Relaxed point defects in Ba3Bi2Se6 (C2/m)

Each is one defect in a periodic cell, named by the atoms that it adds and removes. Nearby atoms may have rearranged, and its site needn't be the most stable one. Unless it was free, the lattice is the bulk crystal's, which may come from another functional.

One Se vacancy (Ba18Bi12Se35, charge +2), loosely relaxed in r2SCAN+rVV10:
65
Lattice="7.4306 -6.5813 -0.0049 7.4306 6.5813 -0.0049 -1.0138 0 22.1559" pbc="T T T"
Se 7.477 -2.237 0.084
Se 7.475 2.239 0.084
Se 0.085 0 0.212
Ba 5.331 -4.359 1.038
Ba 5.427 -0.001 0.991
Ba 5.329 4.358 1.042
Se 3.231 -2.124 2.179
Se 10.651 0.011 2.188
Se 3.236 2.136 2.187
Bi 1.19 0.001 2.712
Bi 8.788 -2.219 3.02
Bi 8.787 2.213 3.014
Se 6.961 -4.462 3.83
Se 6.982 -0.002 3.816
Se 6.961 4.475 3.822
Ba 5.01 -2.249 5.27
Ba 5.032 2.262 5.282
Ba 12.13 0.004 5.38
Se 9.976 -2.389 5.469
Se 9.964 2.381 5.471
Se 6.201 -4.385 7.52
Se 6.078 0.002 7.49
Se 6.208 4.403 7.527
Ba 8.444 -2.144 8.174
Ba 1.012 0.011 8.166
Ba 8.444 2.158 8.183
Se 3.213 -2.184 9.23
Se 10.686 0.001 9.235
Se 3.22 2.189 9.221
Bi 4.981 -4.37 9.97
Bi 4.955 0.002 9.993
Bi 4.982 4.379 9.976
Se 14.343 -0.003 11.012
Se 6.889 -2.188 11.072
Se 6.884 2.177 11.076
Bi 8.864 -4.369 12.155
Bi 8.846 0.001 12.154
Bi 8.864 4.371 12.157
Se 10.653 -2.196 12.76
Se 3.21 -0.004 12.764
Se 10.651 2.191 12.76
Ba 5.394 -2.193 14.02
Ba 12.845 -0.004 13.985
Ba 5.393 2.182 14.026
Se 7.709 -4.392 14.595
Se 7.718 -0.005 14.605
Se 7.707 4.383 14.597
Se 3.86 -2.215 16.726
Se 11.263 0 16.687
Se 3.856 2.218 16.728
Ba 8.956 -2.207 16.883
Ba 1.578 -0.002 16.872
Ba 8.959 2.204 16.882
Se 6.89 -4.409 18.349
Se 6.89 4.4 18.347
Se 6.883 -0.002 18.35
Bi 12.481 -0.01 19.028
Bi 5.079 -2.206 19.113
Bi 5.077 2.189 19.113
Se 3.197 -0.008 20.044
Se 10.624 -2.181 20.054
Se 10.624 2.169 20.053
Ba 8.517 -4.366 21.104
Ba 8.453 0.002 21.145
Ba 8.515 4.37 21.1

One Se vacancy (Ba18Bi12Se35, charge -2), loosely relaxed in r2SCAN+rVV10:
65
Lattice="7.4306 -6.5813 -0.0049 7.4306 6.5813 -0.0049 -1.0138 0 22.1559" pbc="T T T"
Se 7.429 -6.577 -0.006
Se 7.428 -2.189 -0.005
Ba 5.364 -4.386 0.988
Ba 5.375 0.003 1.02
Ba 5.365 4.39 0.986
Se 10.658 0.01 2.105
Se 3.238 -2.174 2.158
Se 3.238 2.199 2.159
Bi 8.748 -2.184 3.072
Bi 1.317 0.014 3.12
Bi 8.748 2.21 3.064
Se 6.916 -4.37 3.779
Se 6.922 0.008 3.806
Se 6.916 4.382 3.776
Ba 12.221 0.003 5.276
Ba 4.8 -2.179 5.377
Ba 4.797 2.187 5.379
Se 9.914 -2.204 5.486
Se 9.92 2.208 5.475
Se 2.433 0.001 5.588
Se 6.065 -4.483 7.472
Se 6.181 -0.001 7.542
Se 6.058 4.492 7.47
Ba 8.332 -2.326 8.237
Ba 8.324 2.335 8.209
Ba 0.887 0.002 8.387
Se 10.315 0.007 9.105
Se 3.246 -2.109 9.376
Se 3.254 2.099 9.394
Bi 12.33 -1.784 9.974
Bi 4.862 -0.017 9.969
Bi 12.343 1.789 9.971
Se 6.917 -2.798 11.077
Se 6.926 2.805 11.069
Bi 1.498 -1.785 12.174
Bi 8.979 0.019 12.176
Bi 1.51 1.787 12.172
Se 10.593 -2.093 12.751
Se 10.6 2.108 12.771
Se 3.529 -0.001 13.041
Ba 12.959 -0.001 13.757
Ba 5.516 -2.331 13.934
Ba 5.512 2.33 13.909
Se 7.662 0.004 14.603
Se 7.784 -4.486 14.673
Se 7.781 4.487 14.674
Se 11.412 0.006 16.556
Se 3.922 -2.202 16.669
Se 3.929 2.21 16.659
Ba 9.047 -2.18 16.764
Ba 9.043 2.184 16.768
Ba 1.623 0.004 16.868
Se 6.923 -0.002 18.338
Se 6.928 -4.373 18.368
Se 6.929 4.377 18.365
Bi 12.528 -0.006 19.024
Bi 5.096 -2.203 19.08
Bi 5.097 2.192 19.073
Se 10.606 -2.19 19.984
Se 3.185 -0.002 20.038
Se 10.605 2.181 19.986
Ba 8.468 0.004 21.125
Ba 8.479 -4.382 21.159
Ba 8.479 4.394 21.157
Se 6.414 2.196 22.147

One Se vacancy (Ba18Bi12Se35, charge -1, atomic moments summing to 0.6 μB), relaxed in r2SCAN+rVV10:
65
Lattice="7.4306 -6.5813 -0.0049 7.4306 6.5813 -0.0049 -1.0138 0 22.1559" pbc="T T T"
Se 7.429 -6.578 -0.006
Se 7.428 -2.193 -0.005
Se 7.429 2.199 -0.006
Ba 5.372 -4.387 1.007
Ba 5.378 0.001 1.015
Ba 5.372 4.389 1.007
Se 3.237 -2.182 2.133
Se 10.663 0.009 2.117
Se 3.238 2.203 2.132
Bi 8.771 -2.185 3.049
Bi 8.771 2.208 3.048
Bi 1.336 0.013 3.059
Se 6.945 -4.386 3.797
Se 6.945 0.005 3.804
Se 6.947 4.396 3.795
Ba 4.859 -2.19 5.334
Ba 12.269 0.001 5.307
Ba 4.862 2.197 5.332
Se 9.972 -2.208 5.459
Se 2.528 0.003 5.498
Se 9.972 2.206 5.459
Se 6.138 -4.428 7.538
Se 6.219 0.004 7.536
Se 6.129 4.433 7.54
Ba 8.428 -2.261 8.194
Ba 0.992 -0.001 8.223
Ba 8.422 2.275 8.191
Se 10.542 0.005 9.177
Se 3.276 -2.134 9.378
Se 3.262 2.128 9.399
Bi 4.898 -4.571 9.993
Bi 5.024 -0.003 9.996
Bi 4.892 4.58 10.006
Se 6.924 -2.307 11.07
Se 6.919 2.313 11.074
Bi 8.952 -4.576 12.139
Bi 8.819 0.008 12.149
Bi 8.944 4.578 12.151
Se 10.581 -2.122 12.746
Se 10.566 2.14 12.767
Se 3.302 0 12.968
Ba 12.852 0.007 13.921
Ba 5.422 -2.27 13.954
Ba 5.416 2.266 13.951
Se 7.714 -4.427 14.605
Se 7.624 0.002 14.608
Se 7.705 4.434 14.606
Se 11.315 0.004 16.646
Se 3.871 -2.201 16.686
Se 3.871 2.213 16.686
Ba 8.982 -2.191 16.812
Ba 1.575 0.004 16.837
Ba 8.984 2.197 16.81
Se 6.898 -4.39 18.35
Se 6.899 0.001 18.34
Se 6.899 4.392 18.348
Bi 5.073 -2.202 19.096
Bi 12.507 -0.006 19.085
Bi 5.074 2.191 19.095
Se 10.607 -2.197 20.012
Se 3.181 -0.003 20.027
Se 10.606 2.188 20.011
Ba 8.472 -4.382 21.138
Ba 8.466 0.004 21.129
Ba 8.472 4.393 21.137

One Ba vacancy (Ba17Bi12Se36, charge -2), relaxed in r2SCAN+rVV10:
65
Lattice="7.4306 -6.5813 -0.0049 7.4306 6.5813 -0.0049 -1.0138 0 22.1559" pbc="T T T"
Ba 5.403 -4.391 1.034
Ba 5.392 -0.001 0.996
Ba 5.403 4.388 1.035
Se 3.254 -2.172 2.133
Se 10.687 0.007 2.06
Se 3.256 2.187 2.133
Bi 8.797 -2.16 3.046
Bi 8.795 2.178 3.047
Bi 1.409 0.01 3.236
Se 6.971 -4.313 3.82
Se 6.947 0.002 3.793
Se 6.972 4.32 3.826
Ba 4.779 -2.149 5.34
Ba 4.776 2.149 5.335
Se 10.058 -2.092 5.404
Ba 12.506 0.001 5.397
Se 10.06 2.089 5.403
Se 2.382 -0.002 5.688
Se 6.055 -4.347 7.535
Se 6.242 0.008 7.54
Se 6.041 4.348 7.533
Ba 8.461 -2.388 8.086
Ba 8.46 2.406 8.083
Se 10.555 0.008 9.346
Se 3.222 -2.156 9.392
Se 3.216 2.178 9.431
Bi 4.992 0.003 9.946
Bi 4.938 -4.348 9.951
Bi 4.941 4.361 9.958
Se -0.378 0.007 11.038
Se 6.981 2.24 11.048
Se 6.979 -2.22 11.052
Bi 8.809 -4.463 12.093
Bi 8.904 0.006 12.142
Bi 8.809 4.475 12.088
Se 10.59 -2.167 12.927
Se 3.209 0.005 12.902
Se 10.596 2.176 12.918
Ba 5.38 -2.218 13.944
Ba 12.825 -0.002 13.918
Ba 5.381 2.217 13.941
Se 7.662 -4.399 14.598
Se 7.629 0.001 14.585
Se 7.667 4.397 14.592
Se 3.865 -2.184 16.684
Se 11.302 0.004 16.677
Se 3.866 2.19 16.682
Ba 9 -2.189 16.759
Ba 1.552 0.001 16.796
Ba 8.999 2.19 16.761
Se 6.912 -4.383 18.34
Se 6.906 -0.003 18.319
Se 6.91 4.378 18.337
Bi 5.088 -2.204 19.095
Bi 12.515 -0.009 19.112
Bi 5.088 2.185 19.093
Se 10.624 -2.211 20.021
Se 3.182 -0.007 20.017
Se 10.623 2.196 20.018
Ba 8.474 -4.389 21.136
Ba 8.486 0.002 21.104
Ba 8.474 4.393 21.135
Se 6.413 -2.19 22.105
Se 13.814 0 22.053
Se 6.414 2.19 22.104

One Ba vacancy (Ba17Bi12Se36, charge -1, atomic moments summing to 0.6 μB), relaxed in r2SCAN+rVV10:
65
Lattice="7.4306 -6.5813 -0.0049 7.4306 6.5813 -0.0049 -1.0138 0 22.1559" pbc="T T T"
Ba 5.392 -4.389 1.023
Ba 5.389 -0.003 0.984
Ba 5.396 4.382 1.025
Se 3.244 -2.167 2.148
Se 10.675 0.004 2.078
Se 3.247 2.179 2.15
Bi 8.773 -2.155 2.991
Bi 8.777 2.18 2.997
Bi 1.377 0.016 3.137
Se 6.967 -4.317 3.817
Se 6.949 0.001 3.787
Se 6.969 4.324 3.827
Ba 4.806 -2.152 5.359
Se 10.031 -2.097 5.391
Ba 12.53 0.003 5.427
Se 10.034 2.088 5.394
Ba 4.806 2.153 5.353
Se 2.322 -0.002 5.65
Se 6.059 -4.342 7.545
Se 6.236 0.009 7.534
Se 6.042 4.346 7.545
Ba 8.455 -2.371 8.12
Ba 8.455 2.391 8.117
Se 10.563 0.009 9.332
Se 3.229 -2.162 9.365
Se 3.221 2.185 9.407
Bi 4.931 -4.348 9.976
Bi 4.992 0.003 9.954
Bi 4.931 4.361 9.986
Se -0.393 0.006 11.048
Se 6.958 -2.216 11.057
Se 6.961 2.237 11.054
Bi 8.809 -4.466 12.089
Bi 8.903 0.008 12.14
Bi 8.81 4.478 12.083
Se 10.599 -2.168 12.906
Se 3.211 0.006 12.882
Se 10.605 2.178 12.897
Ba 12.831 0 13.936
Ba 5.387 -2.214 13.954
Ba 5.388 2.214 13.951
Se 7.676 -4.395 14.596
Se 7.647 0.001 14.591
Se 7.681 4.397 14.589
Se 3.872 -2.188 16.693
Se 11.308 0.003 16.695
Se 3.873 2.194 16.69
Ba 9 -2.19 16.769
Ba 1.559 0.001 16.797
Ba 8.999 2.191 16.77
Se 6.912 -4.386 18.334
Se 6.904 -0.005 18.313
Se 6.911 4.382 18.33
Bi 5.09 -2.209 19.092
Bi 12.523 -0.013 19.112
Bi 5.089 2.182 19.09
Se 10.634 -2.208 20.025
Se 3.191 -0.007 20.017
Se 10.632 2.193 20.022
Ba 8.485 -4.389 21.124
Ba 8.492 0.002 21.092
Ba 8.484 4.391 21.123
Se 6.432 -2.192 22.138
Se 13.836 0 22.101
Se 6.431 2.191 22.136

One Bi vacancy (Ba18Bi11Se36, charge -3), loosely relaxed in r2SCAN+rVV10:
65
Lattice="7.4306 -6.5813 -0.0049 7.4306 6.5813 -0.0049 -1.0138 0 22.1559" pbc="T T T"
Ba 5.413 -0.001 0.922
Ba 5.416 -4.375 1.013
Ba 5.416 4.374 1.009
Se 3.284 -2.158 2.075
Se 10.73 0.007 2.099
Se 3.286 2.178 2.084
Bi 1.378 0.01 3.032
Bi 8.83 2.205 3.05
Bi 8.831 -2.178 3.056
Se 7.009 0.009 3.648
Se 6.989 -4.375 3.793
Se 6.986 4.383 3.788
Ba 4.959 -2.139 5.379
Se 2.56 -0.006 5.426
Ba 12.334 0.003 5.353
Ba 4.942 2.15 5.382
Se 10.039 2.22 5.442
Se 10.024 -2.21 5.456
Se 6.088 0.008 7.459
Se 6.176 -4.443 7.573
Se 6.181 4.46 7.566
Ba 8.327 2.102 8.138
Ba 8.319 -2.084 8.165
Ba 1.255 0.011 8.292
Se 10.604 0.006 9.354
Se 3.089 2.379 9.447
Se 3.075 -2.369 9.474
Bi 4.895 -4.316 9.999
Bi 4.901 4.321 9.992
Se 6.998 -2.344 11.111
Se -0.374 0.006 11.145
Se 6.994 2.341 11.097
Bi 8.814 0.001 12.121
Bi 8.795 -4.37 12.166
Bi 8.799 4.372 12.158
Se 10.58 -2.104 12.944
Se 10.579 2.105 12.947
Se 2.992 -0.004 13.347
Ba 5.302 -2.174 13.826
Ba 5.3 2.155 13.819
Ba 12.83 -0.008 13.979
Se 7.589 -0.005 14.582
Se 7.545 4.307 14.648
Se 7.549 -4.317 14.655
Ba 1.651 -0.002 16.59
Se 3.904 -2.269 16.672
Ba 8.948 -2.192 16.737
Se 11.257 0.007 16.707
Ba 8.941 2.192 16.734
Se 3.905 2.27 16.668
Se 6.921 -4.42 18.335
Se 6.916 -0.003 18.336
Se 6.919 4.413 18.334
Bi 5.098 -2.233 19.072
Bi 12.531 -0.009 19.073
Bi 5.098 2.213 19.068
Se 10.626 -2.211 20.027
Se 3.198 -0.005 19.959
Se 10.628 2.196 20.03
Ba 8.497 -4.405 21.098
Ba 8.5 0.003 21.112
Ba 8.498 4.412 21.094
Se 6.456 -2.208 22.103
Se -1.005 0.002 22.129
Se 6.456 2.21 22.1

One Bi vacancy (Ba18Bi11Se36, charge -2, atomic moments summing to 0.6 μB), loosely relaxed in r2SCAN+rVV10:
65
Lattice="7.4306 -6.5813 -0.0049 7.4306 6.5813 -0.0049 -1.0138 0 22.1559" pbc="T T T"
Se 7.486 -2.195 0.028
Se 0.055 0.001 0.014
Se 7.485 2.197 0.028
Ba 5.421 -4.398 0.989
Ba 5.429 -0.001 1.016
Ba 5.42 4.396 0.986
Se 3.281 -2.201 2.115
Se 10.704 0.009 2.106
Se 3.28 2.218 2.116
Bi 8.848 -2.202 3.05
Bi 8.846 2.226 3.042
Bi 1.343 0.009 3.059
Se 6.985 -4.399 3.789
Se 6.983 4.405 3.788
Se 6.98 0.003 3.87
Ba 4.823 -2.249 5.282
Ba 4.813 2.26 5.281
Ba 12.343 0.004 5.372
Se 9.984 -2.145 5.469
Se 2.551 -0.002 5.463
Se 9.993 2.151 5.456
Se 6.471 0.012 6.832
Se 6.151 -4.403 7.566
Se 6.162 4.427 7.557
Ba 8.396 -2.161 8.21
Ba 8.408 2.192 8.19
Ba 1.164 0.016 8.293
Se 10.589 0.009 9.348
Se 3.136 -2.283 9.443
Se 3.153 2.303 9.387
Bi 4.89 -4.298 10.007
Bi 4.895 4.305 9.992
Se 6.97 -2.335 11.099
Se -0.421 0.005 11.146
Se 6.963 2.329 11.085
Bi 8.818 0.001 12.129
Bi 8.782 -4.392 12.164
Bi 8.787 4.393 12.157
Se 10.574 -2.121 12.913
Se 10.572 2.119 12.92
Se 2.975 -0.005 13.341
Ba 5.293 -2.166 13.842
Ba 5.292 2.148 13.839
Ba 12.807 -0.009 13.981
Se 7.543 -4.316 14.641
Se 7.593 -0.006 14.585
Se 7.54 4.306 14.637
Ba 1.613 -0.003 16.597
Se 3.896 -2.241 16.699
Ba 8.949 -2.195 16.746
Se 11.26 0.005 16.715
Se 3.896 2.244 16.697
Ba 8.944 2.194 16.744
Se 6.925 -4.414 18.341
Se 6.91 -0.004 18.338
Se 6.928 4.404 18.35
Bi 5.097 -2.228 19.084
Bi 12.534 -0.013 19.072
Bi 5.097 2.201 19.083
Se 10.631 -2.201 20.031
Se 10.632 2.187 20.033
Se 3.236 -0.007 20.066
Ba 8.508 -4.392 21.1
Ba 8.493 0.002 21.105
Ba 8.511 4.397 21.104

One interstitial Se atom (Ba18Bi12Se37, charge -2), relaxed in r2SCAN+rVV10:
67
Lattice="7.4306 -6.5813 -0.0049 7.4306 6.5813 -0.0049 -1.0138 0 22.1559" pbc="T T T"
Ba 5.257 4.385 0.919
Ba 5.284 0 1.03
Ba 5.292 -4.389 1.052
Se 3.116 -2.187 1.916
Se 10.634 -0.017 2.114
Se 3.202 2.219 2.116
Bi 8.754 2.236 2.946
Bi 1.327 -0.029 2.963
Bi 8.794 -2.187 3.149
Se 6.91 4.391 3.593
Se 6.954 -4.394 3.788
Se 6.947 0.004 3.763
Se 2.707 -0.095 5.264
Ba 12.383 0.002 5.337
Ba 4.964 2.187 5.327
Se 10.128 2.272 5.258
Ba 5.092 -2.201 5.496
Se 10.006 -2.203 5.543
Se 6.779 4.394 7.056
Se 6.673 -4.266 7.536
Se 6.686 -0.114 7.498
Ba 1.38 0.033 8.085
Ba 8.812 2.175 8.088
Se 11.246 0.124 8.545
Se 3.823 2.067 8.51
Ba 8.945 -2.187 8.63
Se 3.554 -2.193 9.054
Bi 5.533 4.393 9.555
Bi 5.242 -4.451 9.813
Bi 5.251 0.081 9.773
Se 7.081 2.203 10.932
Se -0.36 -0.021 10.958
Se 6.912 -2.205 11.286
Se 10.876 -2.219 11.323
Bi 8.906 4.388 12.077
Bi 8.771 -4.176 12.561
Bi 8.784 -0.234 12.566
Se 3.176 0.039 12.667
Se 10.607 2.139 12.668
Ba 12.568 -0.194 13.726
Ba 5.154 2.373 13.657
Ba 5.129 -2.199 14.064
Se 9.915 -2.204 14.25
Se 7.635 4.383 14.467
Se 7.201 -4.545 14.772
Se 7.202 0.153 14.767
Se 11.09 0.015 16.626
Se 3.68 2.205 16.601
Se 3.635 -2.195 16.794
Ba 1.358 0.02 16.834
Ba 8.762 2.186 16.821
Ba 8.66 -2.189 17.102
Se 6.675 4.398 18.223
Se 6.698 -4.414 18.457
Se 6.696 0.034 18.454
Bi 12.288 0.011 19.037
Bi 4.854 2.187 19.02
Bi 4.873 -2.199 19.204
Se 10.392 -2.196 20.002
Se 2.998 0.013 20.033
Se 10.44 2.181 20.054
Ba 8.267 4.393 21.021
Ba 8.327 -4.393 21.212
Ba 8.328 0.018 21.208
Se 6.28 -2.192 22.14
Se 13.692 0.003 22.082
Se 6.267 2.196 22.092

One interstitial Se atom (Ba18Bi12Se37, charge -1, atomic moments summing to 0.6 μB), loosely relaxed in r2SCAN+rVV10:
67
Lattice="7.4306 -6.5813 -0.0049 7.4306 6.5813 -0.0049 -1.0138 0 22.1559" pbc="T T T"
Ba 5.32 -4.391 1.032
Ba 5.315 0 1.023
Ba 5.306 4.387 0.973
Se 3.158 -2.189 1.983
Se 10.638 -0.006 2.124
Se 3.204 2.213 2.117
Bi 1.333 -0.01 2.971
Bi 8.763 2.233 2.97
Bi 8.777 -2.182 3.115
Se 6.923 4.394 3.705
Se 6.959 -4.406 3.783
Se 6.955 0.018 3.769
Se 2.653 -0.109 5.314
Ba 12.295 0.027 5.317
Ba 4.877 2.164 5.317
Se 10.067 2.294 5.327
Ba 5.058 -2.2 5.39
Se 9.949 -2.203 5.54
Se 6.706 4.391 7.064
Se 6.535 -4.269 7.526
Se 6.542 -0.115 7.5
Ba 1.315 0.084 8.102
Ba 8.74 2.122 8.126
Ba 8.789 -2.187 8.568
Se 11.173 0.023 8.633
Se 3.745 2.17 8.628
Se 3.412 -2.194 9.153
Bi 5.42 4.381 9.414
Bi 5.141 -4.409 9.843
Bi 5.146 0.014 9.821
Se -0.415 0.04 10.985
Se 7.026 2.125 10.989
Se 6.85 -2.2 11.209
Se 11.059 -2.147 11.636
Bi 8.864 4.386 12.055
Bi 8.576 -4.452 12.382
Bi 8.587 0.041 12.405
Se 3.128 0.026 12.707
Se 10.553 2.165 12.719
Se 9.913 -2.249 13.756
Ba 12.593 -0.151 13.815
Ba 5.179 2.333 13.773
Ba 5.164 -2.197 14.032
Se 7.633 4.388 14.484
Se 7.293 -4.533 14.748
Se 7.28 0.147 14.764
Se 11.163 0.048 16.648
Se 3.748 2.167 16.638
Se 3.715 -2.19 16.762
Ba 1.414 -0.012 16.847
Ba 8.832 2.218 16.84
Ba 8.875 -2.186 16.99
Se 6.747 4.392 18.265
Se 6.79 -4.386 18.386
Se 6.793 0.003 18.399
Bi 12.377 0.016 19.058
Bi 4.945 2.169 19.054
Bi 4.964 -2.199 19.163
Se 10.495 -2.197 20.003
Se 3.082 0.006 20.03
Se 10.519 2.18 20.037
Ba 8.355 4.389 21.052
Ba 8.387 -4.385 21.169
Ba 8.389 0.008 21.178
Se 6.328 -2.193 22.135
Se 13.755 0 22.098
Se 6.326 2.197 22.112

One interstitial Ba atom (Ba19Bi12Se36, charge +2), loosely relaxed in r2SCAN+rVV10:
67
Lattice="7.4306 -6.5813 -0.0049 7.4306 6.5813 -0.0049 -1.0138 0 22.1559" pbc="T T T"
Se 7.375 -2.154 0.114
Se 7.378 6.533 0.122
Ba 5.187 -4.397 0.729
Ba 5.242 0.052 1.013
Ba 5.242 4.328 1.032
Se 3.116 -2.198 2
Se 10.526 0.016 1.954
Se 3.057 2.194 2.301
Bi 8.678 -1.92 2.77
Bi 1.25 -0.268 2.792
Bi 8.709 2.195 2.999
Se 6.558 -4.384 3.457
Se 6.855 0.068 3.771
Se 6.861 4.317 3.791
Se 10.073 2.17 5.319
Ba 5 -2.266 5.406
Ba 12.471 0.071 5.442
Ba 8.647 -4.379 5.546
Se 10.041 -1.762 5.45
Se 2.569 -0.438 5.479
Ba 4.962 2.197 5.459
Se 6.418 -0.021 7.5
Se 6.42 4.415 7.529
Se 6.472 -4.366 7.738
Ba 8.697 2.201 8.072
Ba 8.711 -2.017 8.456
Ba 1.268 -0.142 8.478
Se 3.453 2.196 8.94
Se 3.514 -2.277 9.233
Se 10.949 0.096 9.24
Bi 5.192 0.044 9.909
Bi 5.187 4.359 9.931
Bi 5.127 -4.37 10.176
Se 7.058 2.189 11.04
Se 6.975 -2.079 11.176
Se 6.965 6.453 11.187
Bi 8.938 -4.376 12.204
Bi 8.95 0.017 12.17
Bi 8.948 4.391 12.173
Se 10.738 -2.237 12.695
Se 3.311 0.046 12.684
Se 10.803 2.193 12.763
Ba 5.477 2.19 14.005
Ba 5.443 -2.146 14.07
Ba 12.87 -0.048 14.079
Se 7.736 -4.389 14.595
Se 7.804 0 14.59
Se 7.8 4.383 14.593
Se 3.798 2.192 16.63
Se 3.764 -2.204 16.673
Se 11.191 -0.002 16.679
Ba 8.942 -2.222 16.928
Ba 1.515 0.018 16.934
Ba 8.909 2.189 16.874
Se 6.742 -0.025 18.201
Se 6.752 4.402 18.221
Se 6.8 -4.395 18.372
Bi 4.971 -2.182 19.034
Bi 12.403 -0.035 19.038
Bi 4.952 2.186 19.068
Se 10.446 2.187 19.871
Se 10.516 -2.23 20.026
Se 3.081 0.014 20.018
Ba 8.315 0.003 20.985
Ba 8.324 4.38 21.003
Ba 8.377 -4.39 21.191
Se 6.314 2.193 22.117

One interstitial Ba atom (Ba19Bi12Se36, charge +3, atomic moments summing to 0.6 μB), loosely relaxed in r2SCAN+rVV10:
67
Lattice="7.4306 -6.5813 -0.0049 7.4306 6.5813 -0.0049 -1.0138 0 22.1559" pbc="T T T"
Se 7.284 2.173 0.018
Se 7.333 -2.144 0.166
Se 7.379 6.542 0.17
Ba 5.21 -4.419 0.927
Ba 5.109 0.038 0.954
Ba 5.215 4.357 1.041
Se 10.442 0.018 1.867
Se 3.075 -2.252 2.064
Se 3.09 2.243 2.406
Bi 8.597 -1.855 2.722
Bi 8.6 2.191 2.799
Bi 1.244 -0.21 2.918
Se 6.724 0.026 3.635
Se 6.714 -4.45 3.663
Se 6.86 4.312 3.778
Se 9.993 1.908 5.257
Ba 9.113 -4.076 5.507
Ba 4.974 -2.337 5.516
Se 2.515 -0.409 5.538
Ba 5.28 2.082 5.546
Se 9.762 -1.125 5.574
Ba 12.69 0.01 5.64
Se 6.639 -0.138 7.495
Se 6.71 4.361 7.529
Se 6.788 -4.34 7.709
Ba 8.845 2.109 8.184
Ba 1.407 -0.111 8.632
Se 3.628 2.238 8.58
Ba 8.837 -2.042 8.801
Se 3.701 -2.332 8.892
Se 11.229 0.081 8.921
Bi 5.238 0.009 9.774
Bi 5.284 4.344 9.812
Bi 5.238 -4.368 10.044
Se 7.017 2.134 11.016
Se 6.888 6.413 11.213
Se 6.816 -2.015 11.252
Bi 8.863 0.045 12.2
Bi 8.856 4.371 12.183
Bi 8.805 -4.409 12.251
Se 10.664 -2.275 12.47
Se 3.234 0.047 12.508
Se 10.79 2.193 12.593
Ba 5.391 2.183 13.914
Ba 5.317 -2.138 14.122
Ba 12.739 -0.076 14.071
Se 7.631 -4.398 14.637
Se 7.744 0.012 14.61
Se 7.731 4.362 14.596
Se 3.756 2.179 16.574
Se 3.661 -2.218 16.722
Se 11.151 0.024 16.725
Ba 8.912 -2.222 16.962
Ba 1.429 0.023 16.974
Ba 8.831 2.179 16.95
Se 6.675 -0.046 18.172
Se 6.709 4.395 18.257
Se 6.763 -4.371 18.416
Bi 4.894 2.186 19.004
Bi 4.902 -2.201 19.058
Bi 12.363 -0.015 19.096
Se 10.486 -2.237 20.034
Se 3.006 0.024 19.995
Se 10.465 2.181 20.002
Ba 8.27 0.006 20.943
Ba 8.296 4.364 21.049
Ba 8.341 -4.38 21.229

One interstitial Bi atom (Ba18Bi13Se36, charge +5), relaxed in r2SCAN+rVV10:
67
Lattice="7.4306 -6.5813 -0.0049 7.4306 6.5813 -0.0049 -1.0138 0 22.1559" pbc="T T T"
Se 7.355 -2.151 0.198
Se 7.375 2.164 0.161
Se 7.448 6.54 0.295
Ba 5.243 -4.412 0.97
Ba 5.133 0.043 0.974
Ba 5.238 4.342 1.074
Se 10.479 0.016 1.881
Se 3.147 -2.271 2.291
Se 3.081 2.255 2.42
Bi 8.652 -1.904 2.675
Bi 1.277 -0.254 2.837
Bi 8.51 2.061 2.792
Se 6.71 -0.008 3.711
Se 6.85 -4.348 3.787
Se 6.928 4.286 3.826
Se 9.924 1.312 5.382
Ba 5.118 2.182 5.539
Bi 8.812 -4.122 5.615
Ba 4.863 -2.239 5.554
Se 9.832 -1.09 5.554
Se 2.351 -0.044 5.654
Ba 12.867 -0.028 5.703
Se 6.576 -0.085 7.446
Se 6.906 -4.275 7.549
Se 6.741 4.37 7.605
Ba 8.773 2.101 8.316
Se 3.598 2.3 8.609
Se 3.685 -2.359 8.826
Ba 8.832 -1.988 8.763
Ba 1.407 -0.047 8.793
Se 11.266 0.116 8.894
Bi 5.216 0.057 9.756
Bi 5.249 4.325 9.858
Bi 5.012 -4.368 10.25
Se 6.94 2.106 11.057
Se 6.793 -1.963 11.243
Se 6.822 6.426 11.296
Bi 8.781 -0.047 12.219
Bi 8.778 4.453 12.214
Bi 8.78 -4.392 12.276
Se 10.637 -2.267 12.476
Se 3.194 0.051 12.459
Se 10.822 2.213 12.514
Ba 5.347 2.177 13.942
Ba 5.31 -2.111 14.155
Ba 12.711 -0.08 14.155
Se 7.611 -4.392 14.648
Se 7.739 0.025 14.643
Se 7.714 4.346 14.63
Se 3.757 2.181 16.625
Se 3.651 -2.243 16.751
Se 11.111 0.018 16.802
Ba 8.887 -2.24 16.975
Ba 1.431 0.015 16.984
Ba 8.806 2.184 17.003
Se 6.668 -0.055 18.189
Se 6.725 4.396 18.338
Se 6.749 -4.392 18.42
Bi 4.887 2.169 19.024
Bi 4.909 -2.216 19.07
Bi 12.363 -0.034 19.123
Se 3.007 0.013 20.031
Se 10.503 -2.25 20.087
Se 10.491 2.186 20.107
Ba 8.298 -0.013 20.948
Ba 8.341 4.362 21.103
Ba 8.355 -4.374 21.2
